Relaxed structures: Pnnm Pd2B(101) on R-3m Sb2Te3(0001)

4 cells of Pd2B(101) on 7 of Sb2Te3(0001), with [12-1] along [41-50]; the film is strained by +0.2% and −4.4% in the plane and +3.0% along its normal. The learned potential PET-MAD placed the film on the substrate, for up to three pairs of terminations. DFT then relaxed up to 6 Å on each side of the interface, with the rest of the substrate held and the rest of the film rigid, and the same atoms of each slab alone.

The interface (40 B, 80 Pd, 42 Sb and 63 Te atoms), relaxed in r2SCAN+rVV10:
225
Lattice="-2.141 11.1251 0 -8.5641 -7.4168 0 0 0 56" pbc="T T F"
Te -6.418 -3.708 6.891
Te -8.559 0 6.891
Te -4.277 0 6.891
Te -10.7 3.709 6.891
Te -6.418 3.709 6.891
Te -2.136 3.709 6.891
Te -4.277 7.417 6.891
Sb -8.56 -2.469 8.582
Sb -4.278 -2.469 8.582
Sb -6.419 1.239 8.582
Sb -2.137 1.239 8.582
Sb -8.56 4.948 8.582
Sb -4.278 4.948 8.582
Sb -2.137 8.656 8.582
Te -8.562 -4.942 10.555
Te -6.421 -1.234 10.555
Te -2.139 -1.234 10.555
Te -8.562 2.474 10.555
Te -4.28 2.474 10.555
Te -6.421 6.183 10.555
Te -2.139 6.183 10.555
Sb -6.423 -3.708 12.522
Sb -8.564 0 12.522
Sb -4.282 0 12.522
Sb 0 0 12.522
Sb -6.423 3.708 12.522
Sb -2.141 3.708 12.522
Sb -4.282 7.417 12.522
Te -8.564 -2.472 14.223
Te -4.282 -2.472 14.223
Te -6.423 1.236 14.223
Te -2.141 1.236 14.223
Te -8.564 4.944 14.223
Te -4.282 4.944 14.223
Te -2.141 8.653 14.223
Te -8.564 -4.945 17.252
Te -6.423 -1.236 17.252
Te -2.141 -1.236 17.252
Te -8.564 2.472 17.252
Te -4.282 2.472 17.252
Te -6.423 6.181 17.252
Te -2.141 6.181 17.252
Sb -6.423 -3.708 18.953
Sb -8.564 0 18.953
Sb -4.282 0 18.953
Sb 0 0 18.953
Sb -6.423 3.708 18.953
Sb -2.141 3.708 18.953
Sb -4.282 7.417 18.953
Te -8.564 -2.472 20.927
Te -4.282 -2.472 20.927
Te -6.423 1.236 20.927
Te -2.141 1.236 20.927
Te -8.564 4.944 20.927
Te -4.282 4.944 20.927
Te -2.141 8.653 20.927
Sb -8.564 -4.945 22.901
Sb -6.423 -1.236 22.901
Sb -2.141 -1.236 22.901
Sb -8.564 2.472 22.901
Sb -4.282 2.472 22.901
Sb -6.423 6.181 22.901
Sb -2.141 6.181 22.901
Te -6.423 -3.708 24.602
Te -8.564 0 24.602
Te -4.282 0 24.602
Te 0 0 24.602
Te -6.423 3.708 24.602
Te -2.141 3.708 24.602
Te -4.282 7.417 24.602
Te -8.564 -2.472 27.631
Te -4.282 -2.472 27.631
Te -6.423 1.236 27.631
Te -2.141 1.236 27.631
Te -8.564 4.944 27.631
Te -4.282 4.944 27.631
Te -2.141 8.653 27.631
Sb -8.564 -4.945 29.332
Sb -6.423 -1.236 29.332
Sb -2.141 -1.236 29.332
Sb -8.564 2.472 29.332
Sb -4.282 2.472 29.332
Sb -6.423 6.181 29.332
Sb -2.141 6.181 29.332
Te -6.45 -3.741 31.268
Te -8.528 -0.037 31.331
Te -4.288 0.017 31.348
Te -10.681 3.716 31.324
Te -6.433 3.718 31.319
Te -2.139 3.731 31.28
Te -4.294 7.422 31.284
Sb -4.33 -2.563 33.236
Sb -6.424 1.181 33.244
Sb -2.055 1.217 33.244
Sb -4.31 4.908 33.225
Sb -8.623 4.895 33.316
Sb -2.056 8.628 33.289
Sb -8.558 -2.526 33.387
Te -2.16 -1.263 34.834
Te -6.439 -1.214 35.004
Te -4.191 2.501 34.982
Te -2.142 6.131 34.994
Te -8.624 2.482 35.066
Te -6.438 6.178 35.064
Te -8.489 -5.039 35.242
Pd -6.398 -4.812 37.135
Pd -2.651 3.715 37.158
Pd -10.084 3.753 37.167
Pd -5.43 2.59 37.335
Pd -9.718 -1.109 37.422
Pd -2.22 -1.119 37.414
Pd -6.889 -0.052 37.385
Pd -5.821 7.398 37.37
B -5.559 -3.059 37.942
B -8.752 0.643 37.944
B -4.996 0.643 37.929
B -8.273 4.402 37.941
B -3.918 8.056 37.937
B -9.399 -3.066 37.981
B -1.247 0.596 37.956
B -4.466 4.318 37.97
Pd -8.956 -5.025 38.596
Pd -7.466 -2.533 38.636
Pd -3.131 1.299 38.639
Pd -7.912 2.423 38.637
Pd -6.381 4.94 38.65
Pd -2.064 8.729 38.631
Pd -4.691 -1.311 38.668
Pd -3.644 6.094 38.664
Pd -5.207 -3.735 39.938
Pd -8.398 -0.026 39.935
Pd -0.907 -0.011 39.946
Pd -5.627 1.102 39.915
Pd -8.854 4.806 39.925
Pd -4.54 8.499 39.943
Pd -4.144 3.689 39.964
Pd -1.352 4.77 39.979
B -8.589 -5.656 40.632
B -8.034 -1.981 40.634
B -4.296 -1.989 40.65
B -7.513 1.736 40.636
B -3.77 1.729 40.643
B -6.985 5.44 40.647
B -2.682 9.153 40.641
B -3.238 5.454 40.654
Pd -7.664 -3.931 41.336
Pd -6.18 -1.324 41.336
Pd -3.396 -0.222 41.328
Pd -9.389 2.382 41.342
Pd -1.905 2.372 41.344
Pd -6.612 3.489 41.336
Pd -5.121 6.101 41.338
Pd -2.307 7.198 41.328
Pd -8.226 -6.323 42.637
Pd -3.944 -2.615 42.637
Pd -8.649 -1.529 42.632
Pd -7.155 1.094 42.637
Pd -4.367 2.179 42.632
Pd -2.874 4.802 42.637
Pd -7.578 5.888 42.632
Pd -3.296 9.596 42.632
B -7.307 -4.568 43.326
B -6.773 -0.859 43.325
B -3.025 -0.859 43.326
B -9.985 2.849 43.325
B -6.236 2.849 43.326
B -2.491 2.849 43.325
B -5.703 6.557 43.325
B -1.954 6.557 43.326
Pd -9.179 -3.899 44.018
Pd -6.39 -2.812 44.015
Pd -4.897 -0.191 44.018
Pd -9.602 0.896 44.015
Pd -2.108 0.896 44.015
Pd -8.109 3.518 44.018
Pd -5.32 4.605 44.015
Pd -3.827 7.226 44.018
Pd -6.94 -5.209 45.315
Pd -2.658 -1.5 45.315
Pd -7.354 -0.402 45.31
Pd -5.869 2.208 45.315
Pd -10.565 3.307 45.31
Pd -3.072 3.307 45.31
Pd -1.587 5.916 45.315
Pd -6.283 7.015 45.31
B -6.037 -3.454 46.008
B -5.489 0.237 46.008
B -9.248 0.254 46.008
B -1.755 0.254 46.008
B -8.701 3.946 46.008
B -1.207 3.946 46.008
B -4.966 3.963 46.008
B -4.418 7.654 46.008
Pd -7.919 -2.781 46.669
Pd -5.091 -1.719 46.672
Pd -3.637 0.927 46.669
Pd -8.303 1.989 46.672
Pd -0.81 1.989 46.672
Pd -6.848 4.636 46.669
Pd -4.021 5.697 46.672
Pd -2.567 8.344 46.669
Pd -5.644 -4.121 47.999
Pd -8.855 -0.413 47.999
Pd -1.361 -0.413 47.999
Pd -6.093 0.719 48
Pd -4.573 3.296 47.999
Pd -9.304 4.428 48
Pd -1.811 4.428 48
Pd -5.022 8.136 48
B -8.543 -2.379 48.741
B -4.78 -2.397 48.744
B -7.991 1.311 48.744
B -4.261 1.33 48.741
B -0.498 1.311 48.744
B -7.473 5.038 48.741
B -3.709 5.02 48.744
B -3.191 8.746 48.741
Pd -8.094 -4.34 49.162
Pd -6.658 -1.676 49.167
Pd -3.812 -0.631 49.162
Pd -9.869 2.033 49.167
Pd -2.376 2.033 49.167
Pd -7.023 3.077 49.162
Pd -5.587 5.741 49.167
Pd -2.741 6.786 49.162

The strained slab of Pnnm Pd2B(101) alone (40 B and 80 Pd atoms), relaxed in r2SCAN+rVV10:
120
Lattice="-2.141 11.1251 0 -8.5641 -7.4168 0 0 0 25.6" pbc="T T F"
Pd -6.505 -4.803 6.922
Pd -9.716 -1.095 6.922
Pd -2.223 -1.094 6.921
Pd -6.877 -0.052 6.925
Pd -5.434 2.614 6.923
Pd -10.089 3.656 6.925
Pd -2.595 3.655 6.927
Pd -5.807 7.364 6.925
B -9.273 -3.04 7.369
B -5.527 -3.037 7.37
B -8.738 0.67 7.37
B -4.991 0.668 7.369
B -1.245 0.671 7.37
B -8.202 4.377 7.369
B -4.457 4.379 7.37
B -3.921 8.086 7.369
Pd -8.946 -5.008 8.119
Pd -7.425 -2.44 8.114
Pd -4.664 -1.299 8.119
Pd -3.143 1.268 8.115
Pd -7.876 2.409 8.119
Pd -6.354 4.977 8.114
Pd -3.594 6.118 8.118
Pd -2.072 8.685 8.114
Pd -5.199 -3.713 9.427
Pd -8.411 -0.005 9.427
Pd -0.917 -0.005 9.427
Pd -5.601 1.072 9.433
Pd -4.129 3.703 9.427
Pd -8.813 4.78 9.433
Pd -1.319 4.781 9.433
Pd -4.53 8.489 9.433
B -8.557 -5.676 10.115
B -8.025 -1.965 10.117
B -4.275 -1.968 10.115
B -7.487 1.741 10.115
B -3.743 1.743 10.117
B -3.205 5.449 10.115
B -6.955 5.452 10.116
B -2.672 9.16 10.116
Pd -7.649 -3.924 10.806
Pd -6.164 -1.318 10.812
Pd -3.366 -0.215 10.806
Pd -9.376 2.39 10.812
Pd -1.882 2.391 10.812
Pd -6.578 3.493 10.806
Pd -5.094 6.099 10.812
Pd -2.296 7.201 10.806
Pd -8.209 -6.319 12.111
Pd -3.927 -2.611 12.111
Pd -8.632 -1.525 12.106
Pd -7.138 1.097 12.111
Pd -4.349 2.183 12.106
Pd -2.856 4.806 12.111
Pd -7.561 5.892 12.106
Pd -3.279 9.6 12.106
B -7.289 -4.564 12.8
B -6.756 -0.856 12.799
B -3.007 -0.855 12.8
B -9.967 2.853 12.799
B -6.219 2.853 12.8
B -2.474 2.853 12.799
B -5.685 6.561 12.799
B -1.937 6.561 12.8
Pd -9.162 -3.895 13.492
Pd -6.373 -2.808 13.489
Pd -4.88 -0.187 13.492
Pd -9.585 0.9 13.489
Pd -2.091 0.9 13.489
Pd -8.091 3.522 13.492
Pd -5.303 4.609 13.489
Pd -3.809 7.23 13.492
Pd -6.922 -5.205 14.789
Pd -2.64 -1.496 14.789
Pd -7.337 -0.398 14.784
Pd -5.852 2.212 14.789
Pd -10.548 3.311 14.784
Pd -3.054 3.311 14.784
Pd -1.57 5.92 14.789
Pd -6.266 7.019 14.784
B -6.019 -3.45 15.482
B -5.472 0.241 15.482
B -9.231 0.258 15.482
B -1.737 0.258 15.482
B -8.683 3.95 15.482
B -1.19 3.95 15.482
B -4.949 3.966 15.482
B -4.401 7.658 15.482
Pd -7.902 -2.777 16.143
Pd -5.074 -1.715 16.146
Pd -3.62 0.931 16.143
Pd -8.286 1.993 16.146
Pd -0.792 1.993 16.146
Pd -6.831 4.64 16.143
Pd -4.004 5.701 16.146
Pd -2.549 8.348 16.143
Pd -5.626 -4.117 17.473
Pd -8.838 -0.409 17.473
Pd -1.344 -0.409 17.473
Pd -6.075 0.723 17.475
Pd -4.556 3.3 17.473
Pd -9.287 4.431 17.475
Pd -1.793 4.431 17.475
Pd -5.005 8.14 17.475
B -8.526 -2.375 18.215
B -4.762 -2.393 18.218
B -7.974 1.315 18.218
B -4.244 1.334 18.215
B -0.48 1.315 18.218
B -7.455 5.042 18.215
B -3.692 5.024 18.218
B -3.173 8.75 18.215
Pd -8.076 -4.336 18.636
Pd -6.64 -1.672 18.641
Pd -3.794 -0.627 18.636
Pd -9.852 2.037 18.641
Pd -2.358 2.037 18.641
Pd -7.006 3.081 18.636
Pd -5.57 5.745 18.641
Pd -2.724 6.789 18.636
